Relaxed structures from a DFT study of these cases:
- tricarbonyl(1,3-cyclohexadiene)ruthenium adsorbed on β-Si3N4(0001) with 6.0 OH and 6.0 NH per nm²
- the reaction O-H* + Ru(chd)(CO)3 → O-Ru(CO)3(chd·H)* (Ru(chd)(CO)3 = tricarbonyl(1,3-cyclohexadiene)ruthenium) on β-Si3N4(0001) with 6.0 OH and 6.0 NH per nm²
- the reaction Ru(chd)(CO)3 → Ru(chd)(CO)2* + CO (Ru(chd)(CO)3 = tricarbonyl(1,3-cyclohexadiene)ruthenium) on β-Si3N4(0001) with 6.0 OH and 6.0 NH per nm²

They can include metastable forms and reference structures, such as a clean host or a free molecule. Learned potentials proposed many of the starting structures, and made any amorphous part.

A slab (C9H44N60O12RuSi45), relaxed in r2SCAN+rVV10 with the first 60 atoms held:
171
Lattice="13.1581 0 0 -6.5791 11.3953 0 0 0 30" pbc="T T F"
H 10.907 0.976 6
H 6.859 1.361 6
H 1.971 1.461 6
H 4.328 4.775 6
H 0.28 5.159 6
H 8.55 5.26 6
H -2.251 8.573 6
H 6.859 8.958 6
H 1.971 9.058 6
H 4.546 1.866 6.36
H -0.657 2.727 6.36
H 9.268 3.005 6.359
H -2.033 5.664 6.36
H 5.922 6.525 6.36
H 2.69 6.803 6.359
H 4.546 9.463 6.36
H -0.657 10.323 6.36
H -3.89 10.602 6.359
N 8.772 0 7.197
Si 10.487 0.212 7.197
Si 7.731 1.378 7.197
Si 1.52 2.207 7.197
N -0.203 2.392 7.197
N 4.609 2.426 7.197
N 8.752 2.779 7.197
N 2.193 3.798 7.197
Si 3.908 4.011 7.197
Si 1.152 5.177 7.197
Si 8.099 6.006 7.197
N -1.97 6.225 7.197
N 6.376 6.19 7.197
N 2.173 6.577 7.197
N -4.386 7.597 7.197
Si -2.672 7.809 7.197
Si 7.731 8.975 7.197
Si 1.52 9.804 7.197
N -0.203 9.989 7.197
N 4.609 10.023 7.197
N -4.406 10.375 7.197
N 4.386 0 8.649
N 10.985 1.02 8.649
N 1.97 1.372 8.649
N 6.782 1.406 8.649
Si 5.059 1.591 8.649
Si -1.152 2.42 8.649
Si 9.251 3.586 8.649
N -2.193 3.798 8.649
N 4.406 4.818 8.649
N 0.203 5.205 8.649
N 8.549 5.171 8.649
Si -1.52 5.39 8.649
Si 5.427 6.218 8.649
Si 2.672 7.384 8.649
N 4.386 7.597 8.649
N -2.173 8.617 8.649
N 1.97 8.969 8.649
N 6.782 9.003 8.649
Si 5.059 9.188 8.649
Si -1.152 10.017 8.649
Si -3.908 11.183 8.649
Si 10.493 0.198 10.098
Si 7.741 1.389 10.097
Si 1.503 2.21 10.098
N -0.223 2.399 10.101
N 4.616 2.41 10.099
N 8.765 2.792 10.101
N 2.192 3.799 10.119
Si 3.912 3.997 10.098
Si 1.161 5.19 10.099
Si 8.082 6.009 10.096
N -1.967 6.206 10.1
N 6.357 6.195 10.101
N 2.187 6.59 10.101
N -4.387 7.598 10.121
Si -2.666 7.795 10.098
Si 7.74 8.989 10.098
Si 1.506 9.805 10.099
N -0.22 9.992 10.098
N 4.614 10.005 10.102
N -4.392 10.389 10.099
N 2.195 11.394 10.116
N 1.939 1.376 11.549
N 6.802 1.422 11.548
N 4.411 4.794 11.549
N 8.521 5.178 11.548
N -2.163 8.592 11.549
N 10.996 0.991 11.551
Si 5.083 1.59 11.563
Si -1.167 2.404 11.565
Si 9.239 3.605 11.567
N 0.22 5.228 11.552
Si -1.501 5.384 11.564
Si 5.411 6.201 11.565
Si 2.665 7.402 11.567
N 1.941 8.971 11.551
N 6.8 9.029 11.551
Si 5.077 9.183 11.566
Si -1.165 10.004 11.56
Si -3.908 11.208 11.557
N 4.39 0.003 11.654
N 10.961 3.798 11.667
N 4.387 7.596 11.661
Si 10.468 0.216 13.017
Si 7.729 1.355 13.015
Si 1.536 2.216 13.018
N -0.169 2.419 12.971
N 4.57 2.449 12.955
N 8.742 2.738 12.974
Si 3.886 4.013 13.014
Si 1.153 5.161 13.021
Si 8.114 6.022 13.01
N -2.013 6.244 12.969
N 6.411 6.217 12.972
N 2.181 6.533 12.974
Si -2.686 7.821 13.014
Si 7.739 8.97 13.011
Si 1.53 9.813 13.016
N -0.174 10.017 12.968
N 4.569 10.034 12.977
N -4.383 10.334 12.961
N 2.188 3.798 13.146
N -4.386 7.604 13.147
N 2.193 11.392 13.128
H 9.507 2.654 13.645
H -0.472 3.135 13.631
H -2.481 5.622 13.628
H 6.089 6.915 13.642
H 4.112 9.411 13.645
H -3.613 10.244 13.623
H -0.48 10.729 13.63
H 4.187 1.828 13.665
H 2.943 6.463 13.65
H 1.868 0.431 14.235
H 11.839 1.403 14.238
H -0.559 5.764 14.242
H 6.016 9.562 14.227
O 10.924 1.088 14.32
O 6.774 1.268 14.336
O 2.049 1.381 14.323
H 8.424 4.26 14.286
O 4.342 4.861 14.328
O 0.166 5.123 14.322
H 5.258 5.174 14.263
O 8.661 5.2 14.31
H 1.886 8.056 14.295
O -2.233 8.681 14.327
H -1.317 8.996 14.254
O 2.039 9.011 14.336
O 6.78 8.969 14.329
H 6.174 2.012 14.46
O 4.425 7.627 15.443
H 8.281 7.656 15.842
C 5.13 7.192 16.243
O 6.821 3.736 16.254
H 9.568 5.691 16.613
C 6.601 4.746 16.758
C 8.225 7.325 16.872
C 9.38 6.474 17.348
H -2.877 7.1 17.37
H 7.191 9.176 17.497
Ru 6.279 6.44 17.563
C 7.574 8.205 17.788
H 9.148 4.786 18.7
C 4.791 5.948 18.658
C 9.1 5.876 18.733
C 7.313 7.658 19.068
C 7.739 6.299 19.241
O 3.932 5.63 19.345
H -3.295 6.194 19.454
H 6.739 8.201 19.809
H 7.409 5.807 20.151

A slab (C8H44N60O11RuSi45), relaxed in r2SCAN+rVV10 with the first 60 atoms held:
169
Lattice="13.1581 0 0 -6.5791 11.3953 0 0 0 30" pbc="T T F"
H 10.907 0.976 6
H 6.859 1.361 6
H 1.971 1.461 6
H 4.328 4.775 6
H 0.28 5.159 6
H 8.55 5.26 6
H -2.251 8.573 6
H 6.859 8.958 6
H 1.971 9.058 6
H 4.546 1.866 6.36
H -0.657 2.727 6.36
H 9.268 3.005 6.359
H -2.033 5.664 6.36
H 5.922 6.525 6.36
H 2.69 6.803 6.359
H 4.546 9.463 6.36
H -0.657 10.323 6.36
H -3.89 10.602 6.359
N 8.772 0 7.197
Si 10.487 0.212 7.197
Si 7.731 1.378 7.197
Si 1.52 2.207 7.197
N -0.203 2.392 7.197
N 4.609 2.426 7.197
N 8.752 2.779 7.197
N 2.193 3.798 7.197
Si 3.908 4.011 7.197
Si 1.152 5.177 7.197
Si 8.099 6.006 7.197
N -1.97 6.225 7.197
N 6.376 6.19 7.197
N 2.173 6.577 7.197
N -4.386 7.597 7.197
Si -2.672 7.809 7.197
Si 7.731 8.975 7.197
Si 1.52 9.804 7.197
N -0.203 9.989 7.197
N 4.609 10.023 7.197
N -4.406 10.375 7.197
N 4.386 0 8.649
N 10.985 1.02 8.649
N 1.97 1.372 8.649
N 6.782 1.406 8.649
Si 5.059 1.591 8.649
Si -1.152 2.42 8.649
Si 9.251 3.586 8.649
N -2.193 3.798 8.649
N 4.406 4.818 8.649
N 0.203 5.205 8.649
N 8.549 5.171 8.649
Si -1.52 5.39 8.649
Si 5.427 6.218 8.649
Si 2.672 7.384 8.649
N 4.386 7.597 8.649
N -2.173 8.617 8.649
N 1.97 8.969 8.649
N 6.782 9.003 8.649
Si 5.059 9.188 8.649
Si -1.152 10.017 8.649
Si -3.908 11.183 8.649
N 8.771 0.002 10.121
Si 10.493 0.198 10.098
Si 7.739 1.392 10.095
Si 1.508 2.209 10.099
N -0.219 2.394 10.1
N 4.612 2.406 10.102
N 8.765 2.791 10.099
N 2.195 3.799 10.116
Si 3.914 3.997 10.097
Si 1.162 5.189 10.096
Si 8.083 6.008 10.098
N -1.967 6.207 10.099
N 6.358 6.197 10.099
N 2.186 6.591 10.1
N -4.387 7.596 10.118
Si -2.667 7.796 10.1
Si 7.74 8.988 10.099
Si 1.503 9.808 10.096
N -0.223 9.993 10.103
N 4.615 10.007 10.099
N -4.393 10.389 10.102
N 10.993 0.995 11.549
N 6.797 1.431 11.549
N 4.423 4.791 11.547
N 0.219 5.223 11.545
N 8.516 5.17 11.549
N 1.952 8.982 11.544
N 6.799 9.02 11.549
N 1.952 1.379 11.553
Si 5.072 1.579 11.563
Si -1.164 2.404 11.561
Si 9.247 3.606 11.559
Si -1.5 5.385 11.561
Si 5.413 6.207 11.562
Si 2.663 7.407 11.564
N -2.168 8.587 11.554
Si 5.081 9.185 11.564
Si -1.164 9.992 11.573
Si -3.915 11.197 11.572
N -2.192 3.797 11.659
N 4.384 7.599 11.663
N -2.192 11.389 11.668
Si 10.475 0.223 13.018
Si 7.742 1.354 12.999
Si 1.534 2.22 13.015
N -0.17 2.414 12.97
N 4.577 2.44 12.982
N 8.768 2.728 12.966
Si 3.891 4.024 13.013
Si 1.153 5.159 13.009
Si 8.11 6.013 13.018
N -2.011 6.235 12.966
N 6.406 6.222 12.972
N 2.168 6.537 12.962
Si -2.691 7.81 13.021
Si 7.733 8.956 13.019
Si 1.545 9.812 13.013
N -0.154 9.993 12.967
N 4.57 10.045 12.967
N -4.41 10.329 12.966
N 2.196 3.802 13.121
N 8.768 7.59 13.139
N 8.774 0.004 13.155
H 4.091 1.825 13.641
H 9.547 2.625 13.617
H -0.47 3.131 13.631
H -2.465 5.614 13.635
H 2.917 6.479 13.65
H 6.112 6.952 13.622
H 4.111 9.423 13.633
H -3.701 10.316 13.698
H -0.529 10.579 13.714
H 5.955 2.001 14.059
H 11.842 1.408 14.248
H 8.453 4.213 14.2
H 5.262 5.232 14.209
O 10.925 1.096 14.322
O 6.716 1.413 14.289
O 4.355 4.894 14.313
O 0.179 5.103 14.318
O 8.621 5.164 14.315
H -0.54 5.752 14.27
O 6.75 8.899 14.321
O 2.131 9.016 14.31
H 6.037 9.555 14.272
O 2.077 1.478 14.354
H 1.844 8.097 14.379
O -2.254 8.634 14.353
H -1.317 8.849 14.422
H 1.875 0.547 14.493
O -3.448 10.894 16.017
C -2.355 11.281 15.951
H 5.051 3.3 16.116
Ru 5.949 0.487 16.308
C 0.055 10.137 16.392
O 0.329 9.034 16.6
H 7.43 2.946 16.744
C 5.27 2.56 16.881
C 6.638 2.386 17.232
H 3.236 2.227 17.444
C 4.197 2.381 17.938
C 6.949 1.293 18.065
H 7.967 1.043 18.335
C 5.788 0.494 18.417
H 4.104 3.31 18.511
H 3.705 0.486 18.888
C 4.528 1.203 18.869
H -0.589 10.956 18.934
H 4.663 1.545 19.902

A slab (C8H44N60O11RuSi45), relaxed in r2SCAN+rVV10 with the first 60 atoms held:
169
Lattice="13.1581 0 0 -6.5791 11.3953 0 0 0 30" pbc="T T F"
H 10.907 0.976 6
H 6.859 1.361 6
H 1.971 1.461 6
H 4.328 4.775 6
H 0.28 5.159 6
H 8.55 5.26 6
H -2.251 8.573 6
H 6.859 8.958 6
H 1.971 9.058 6
H 4.546 1.866 6.36
H -0.657 2.727 6.36
H 9.268 3.005 6.359
H -2.033 5.664 6.36
H 5.922 6.525 6.36
H 2.69 6.803 6.359
H 4.546 9.463 6.36
H -0.657 10.323 6.36
H -3.89 10.602 6.359
N 8.772 0 7.197
Si 10.487 0.212 7.197
Si 7.731 1.378 7.197
Si 1.52 2.207 7.197
N -0.203 2.392 7.197
N 4.609 2.426 7.197
N 8.752 2.779 7.197
N 2.193 3.798 7.197
Si 3.908 4.011 7.197
Si 1.152 5.177 7.197
Si 8.099 6.006 7.197
N -1.97 6.225 7.197
N 6.376 6.19 7.197
N 2.173 6.577 7.197
N -4.386 7.597 7.197
Si -2.672 7.809 7.197
Si 7.731 8.975 7.197
Si 1.52 9.804 7.197
N -0.203 9.989 7.197
N 4.609 10.023 7.197
N -4.406 10.375 7.197
N 4.386 0 8.649
N 10.985 1.02 8.649
N 1.97 1.372 8.649
N 6.782 1.406 8.649
Si 5.059 1.591 8.649
Si -1.152 2.42 8.649
Si 9.251 3.586 8.649
N -2.193 3.798 8.649
N 4.406 4.818 8.649
N 0.203 5.205 8.649
N 8.549 5.171 8.649
Si -1.52 5.39 8.649
Si 5.427 6.218 8.649
Si 2.672 7.384 8.649
N 4.386 7.597 8.649
N -2.173 8.617 8.649
N 1.97 8.969 8.649
N 6.782 9.003 8.649
Si 5.059 9.188 8.649
Si -1.152 10.017 8.649
Si -3.908 11.183 8.649
N 8.77 0.006 10.124
Si 10.492 0.2 10.098
Si 7.738 1.394 10.096
Si 1.507 2.207 10.1
N -0.22 2.387 10.1
N 4.61 2.407 10.099
N 8.763 2.793 10.098
N 2.196 3.796 10.114
Si 3.914 3.999 10.098
Si 1.16 5.184 10.095
Si 8.081 6.009 10.098
N -1.966 6.207 10.098
N 6.356 6.199 10.1
N 2.18 6.591 10.099
N -4.386 7.597 10.121
Si -2.665 7.795 10.1
Si 7.74 8.988 10.099
Si 1.508 9.809 10.1
N -0.22 9.993 10.106
N 4.615 10.011 10.097
N -4.39 10.387 10.101
N 4.42 4.794 11.546
N 0.213 5.183 11.534
N 8.515 5.173 11.55
N 10.987 0.998 11.551
N 1.949 1.372 11.552
N 6.794 1.439 11.55
Si 5.066 1.585 11.56
Si -1.164 2.403 11.562
Si 9.247 3.611 11.556
Si -1.497 5.378 11.556
Si 5.407 6.212 11.563
Si 2.657 7.402 11.566
N -2.162 8.587 11.554
N 1.965 8.994 11.553
N 6.8 9.024 11.55
Si 5.079 9.188 11.561
Si -1.161 9.994 11.574
Si -3.914 11.194 11.571
N 10.964 3.794 11.655
N 4.382 7.606 11.655
N -2.19 11.39 11.67
N 2.136 6.518 12.916
Si 10.466 0.228 13.019
Si 7.736 1.377 13.002
Si 1.532 2.21 13.017
N -0.173 2.404 12.975
N 4.566 2.447 12.976
N 8.773 2.739 12.966
Si 3.878 4.042 13.017
Si 1.148 5.15 13.004
Si 8.109 6.015 13.018
N -2.014 6.23 12.957
N 6.405 6.225 12.969
Si -2.687 7.805 13.019
Si 7.733 8.954 13.02
Si 1.547 9.812 13.016
N -0.156 10.008 12.983
N 4.565 10.051 12.965
N -4.404 10.326 12.97
N 2.188 3.789 13.129
N 8.771 7.591 13.148
N 8.759 0.018 13.171
H 4.065 1.833 13.623
H 9.555 2.631 13.612
H -0.468 3.129 13.629
H -2.453 5.607 13.634
H 6.102 6.943 13.628
H 4.112 9.421 13.626
H -3.675 10.286 13.681
H -0.509 10.66 13.685
H 2.54 6.837 13.788
H 5.917 2.044 13.986
H 11.839 1.408 14.244
H 8.457 4.211 14.19
H 5.271 5.223 14.209
O 2.154 8.917 14.243
O 10.922 1.095 14.326
O 2.072 1.438 14.346
O 6.69 1.483 14.272
O 4.372 4.873 14.325
O 0.18 5.099 14.319
O 8.615 5.163 14.317
H -0.518 5.77 14.283
O -2.217 8.636 14.336
H -1.293 8.919 14.297
O 6.746 8.91 14.32
H 6.032 9.563 14.255
H 1.879 0.495 14.411
H 1.909 9.143 15.152
H 4.672 3.328 16.029
C -2.209 11.3 16.02
O -3.271 10.844 16.072
Ru 6.028 0.713 16.359
C 0.474 10.574 16.506
H 7.083 3.4 16.608
O 1.081 9.603 16.728
C 5.018 2.684 16.83
C 6.401 2.752 17.15
H 3.072 2.072 17.465
C 4.006 2.402 17.922
C 6.897 1.778 18.043
H 7.945 1.714 18.304
H 3.78 3.341 18.44
C 5.885 0.829 18.472
C 4.534 1.352 18.912
H 3.838 0.514 18.992
H -0.336 11.371 19.04
H 4.626 1.774 19.92
